Relaxed surfaces of Ti16C5N3 (R-3m)

Miller indices refer to the conventional cell with roughly a = 6.0 Å, c = 29.6 Å. A slab's termination, or an adsorbate's site, needn't be the most stable one. Unless it was free, the lattice is the bulk crystal's, which may come from another functional.

A (10-14) slab (10 C, 6 N and 32 Ti atoms, net moment 4.1 μB), relaxed in r2SCAN with the first 24 atoms held:
48
Lattice="6.0335 0 0 0 12.0859 0 0 0 21.2153" pbc="T T F"
C 0 0.051 6.046
N 0 3.051 6.067
C 0 6.046 6.055
C 0 9.067 6.055
Ti 1.416 10.6 6.22
Ti 4.618 10.6 6.22
Ti 1.4 1.557 6.288
Ti 4.633 1.557 6.288
Ti 1.404 4.539 6.254
Ti 4.63 4.539 6.254
Ti 1.417 7.565 6.282
Ti 4.616 7.565 6.282
Ti 0 3.128 8.229
Ti 0 9.142 8.249
Ti 0 12.052 8.244
Ti 3.017 3.119 8.319
N 1.508 4.556 8.287
N 4.525 4.556 8.287
Ti 0 5.992 8.255
Ti 3.017 5.984 8.346
Ti 3.017 9.146 8.331
C 1.508 10.599 8.287
C 4.525 10.599 8.287
Ti 3.017 12.056 8.325
C 3.017 0.036 10.428
C 3.017 3.04 10.401
Ti 1.577 4.558 10.382
Ti 4.457 4.558 10.382
N 3.017 6.068 10.373
Ti 1.539 7.554 10.444
Ti 4.495 7.554 10.444
C 3.017 9.058 10.407
Ti 1.579 10.597 10.404
Ti 4.454 10.597 10.404
Ti 1.545 1.535 10.487
Ti 4.489 1.535 10.487
Ti 0 2.979 12.426
Ti 0 6.147 12.361
Ti 3.017 6.171 12.397
Ti 0 8.927 12.414
Ti 0 0.139 12.495
Ti 3.017 0.119 12.503
Ti 3.017 2.972 12.49
Ti 3.017 8.942 12.451
N 1.513 7.554 12.622
N 4.52 7.554 12.622
C 1.498 1.548 12.681
C 4.535 1.548 12.681

A (10-14) slab with H added as an adsorbate (10 C, 1 H, 6 N and 32 Ti atoms, net moment 3.7 μB), relaxed in r2SCAN with the first 24 atoms held:
49
Lattice="6.0335 0 0 0 12.0859 0 0 0 21.2153" pbc="T T F"
C 1.497 1.543 6.054
C 4.537 1.543 6.054
N 1.513 7.559 6.069
N 4.52 7.559 6.069
Ti 0 0.134 6.24
Ti 3.017 0.116 6.222
Ti 3.017 2.966 6.227
Ti 3.017 8.95 6.238
Ti 0 2.977 6.309
Ti 0 6.151 6.339
Ti 3.017 6.175 6.28
Ti 0 8.931 6.288
Ti 1.568 7.558 8.241
Ti 4.466 7.558 8.241
C 3.017 0.019 8.293
Ti 1.568 1.531 8.252
Ti 4.466 1.531 8.252
C 3.017 3.058 8.306
Ti 1.568 4.566 8.346
Ti 4.466 4.566 8.346
N 3.017 6.062 8.293
C 3.017 9.065 8.281
Ti 1.568 10.592 8.334
Ti 4.466 10.592 8.334
Ti 0 3.098 10.448
Ti 3.017 3.134 10.406
N 1.496 4.567 10.392
N 4.538 4.567 10.392
Ti 3.017 5.985 10.382
Ti 3.017 9.141 10.399
C 1.497 10.589 10.421
C 4.536 10.589 10.421
Ti 3.017 12.039 10.404
Ti 0 6.041 10.468
Ti 0 9.117 10.482
Ti 0 12.068 10.475
Ti 1.399 1.567 12.399
Ti 4.635 1.566 12.399
Ti 1.402 4.535 12.433
Ti 4.632 4.535 12.433
H 3.017 0.052 12.494
Ti 1.417 7.562 12.451
Ti 4.617 7.562 12.45
Ti 1.404 10.59 12.494
Ti 4.629 10.591 12.494
N 0 3.053 12.616
C 0 0.048 12.682
C 0 6.04 12.664
C 0 9.069 12.682

A (10-14) slab with H added as an adsorbate (10 C, 1 H, 6 N and 32 Ti atoms, net moment 3.1 μB), relaxed in r2SCAN with the first 24 atoms held:
49
Lattice="6.0335 0 0 0 12.0859 0 0 0 21.2153" pbc="T T F"
C 0 0.051 6.046
N 0 3.051 6.067
C 0 6.046 6.055
C 0 9.067 6.055
Ti 1.416 10.6 6.22
Ti 4.618 10.6 6.22
Ti 1.4 1.557 6.288
Ti 4.633 1.557 6.288
Ti 1.404 4.539 6.254
Ti 4.63 4.539 6.254
Ti 1.417 7.565 6.282
Ti 4.616 7.565 6.282
Ti 0 3.128 8.229
Ti 0 9.142 8.249
Ti 0 12.052 8.244
Ti 3.017 3.119 8.319
N 1.508 4.556 8.287
N 4.525 4.556 8.287
Ti 0 5.992 8.255
Ti 3.017 5.984 8.346
Ti 3.017 9.146 8.331
C 1.508 10.599 8.287
C 4.525 10.599 8.287
Ti 3.017 12.056 8.325
C 3.017 0.035 10.422
C 3.015 3.042 10.403
Ti 1.574 4.559 10.383
Ti 4.46 4.558 10.384
N 3.018 6.066 10.373
Ti 1.54 7.553 10.438
Ti 4.494 7.555 10.44
C 3.019 9.061 10.401
Ti 1.572 10.596 10.399
Ti 4.463 10.599 10.401
Ti 1.543 1.535 10.483
Ti 4.486 1.538 10.482
Ti 0.001 2.968 12.435
Ti 0.003 6.165 12.368
Ti 3.016 6.18 12.395
Ti 3.029 8.936 12.448
Ti 6.032 8.941 12.386
Ti 3.03 0.124 12.5
Ti 6.02 0.121 12.455
Ti 3.013 2.965 12.491
H 1.534 10.505 12.503
N 1.518 7.565 12.624
N 4.522 7.563 12.617
C 1.499 1.533 12.681
C 4.532 1.545 12.674

A (10-14) slab with N added as an adsorbate (10 C, 7 N and 32 Ti atoms, net moment 3.2 μB), relaxed in r2SCAN with the first 24 atoms held:
49
Lattice="6.0335 0 0 0 12.0859 0 0 0 21.2153" pbc="T T F"
C 0 0.051 6.046
N 0 3.051 6.067
C 0 6.046 6.055
C 0 9.067 6.055
Ti 1.416 10.6 6.22
Ti 4.618 10.6 6.22
Ti 1.4 1.557 6.288
Ti 4.633 1.557 6.288
Ti 1.404 4.539 6.254
Ti 4.63 4.539 6.254
Ti 1.417 7.565 6.282
Ti 4.616 7.565 6.282
Ti 0 3.128 8.229
Ti 0 9.142 8.249
Ti 0 12.052 8.244
Ti 3.017 3.119 8.319
N 1.508 4.556 8.287
N 4.525 4.556 8.287
Ti 0 5.992 8.255
Ti 3.017 5.984 8.346
Ti 3.017 9.146 8.331
C 1.508 10.599 8.287
C 4.525 10.599 8.287
Ti 3.017 12.056 8.325
C 3.012 0.034 10.42
C 3.03 3.04 10.415
Ti 1.587 4.559 10.389
Ti 4.459 4.564 10.386
N 3.02 6.075 10.382
Ti 1.536 7.548 10.438
C 3.012 9.058 10.407
Ti 1.574 10.599 10.418
Ti 4.439 10.596 10.38
Ti 1.545 1.546 10.475
Ti 4.484 1.517 10.5
Ti 4.491 7.565 10.452
Ti 6.025 2.928 12.441
Ti 3.036 6.209 12.407
Ti 6.023 6.194 12.364
Ti 0.073 9.002 12.449
Ti 2.936 9.023 12.447
Ti 2.944 0.043 12.485
Ti 0.075 0.052 12.514
Ti 3.028 2.935 12.503
N 1.513 7.568 12.612
N 4.525 7.606 12.624
N 1.453 10.554 12.62
C 1.501 1.532 12.677
C 4.538 1.505 12.677

A (10-14) slab with N added as an adsorbate (10 C, 7 N and 32 Ti atoms, net moment 3.1 μB), relaxed in r2SCAN with the first 24 atoms held:
49
Lattice="6.0335 0 0 0 12.0859 0 0 0 21.2153" pbc="T T F"
C 1.497 1.543 6.054
C 4.537 1.543 6.054
N 1.513 7.559 6.069
N 4.52 7.559 6.069
Ti 0 0.134 6.24
Ti 3.017 0.116 6.222
Ti 3.017 2.966 6.227
Ti 3.017 8.95 6.238
Ti 0 2.977 6.309
Ti 0 6.151 6.339
Ti 3.017 6.175 6.28
Ti 0 8.931 6.288
Ti 1.568 7.558 8.241
Ti 4.466 7.558 8.241
C 3.017 0.019 8.293
Ti 1.568 1.531 8.252
Ti 4.466 1.531 8.252
C 3.017 3.058 8.306
Ti 1.568 4.566 8.346
Ti 4.466 4.566 8.346
N 3.017 6.062 8.293
C 3.017 9.065 8.281
Ti 1.568 10.592 8.334
Ti 4.466 10.592 8.334
Ti 3.017 3.132 10.41
N 1.494 4.568 10.404
N 4.539 4.568 10.404
Ti 3.017 5.962 10.366
Ti 0 9.112 10.447
Ti 3.017 9.151 10.419
C 1.495 10.596 10.423
C 4.539 10.596 10.423
Ti 3.017 12.04 10.397
Ti 0 3.1 10.469
Ti 0 6.034 10.466
Ti 0 12.056 10.516
Ti 1.393 1.541 12.445
Ti 4.64 1.542 12.445
Ti 1.393 4.548 12.443
Ti 4.64 4.548 12.443
Ti 1.465 7.646 12.467
Ti 4.569 7.646 12.467
Ti 1.467 10.516 12.488
Ti 4.566 10.516 12.488
N 0 3.052 12.639
C 0 6.052 12.647
N 3.017 9.031 12.632
C 0 0.046 12.694
C 0 9.07 12.654
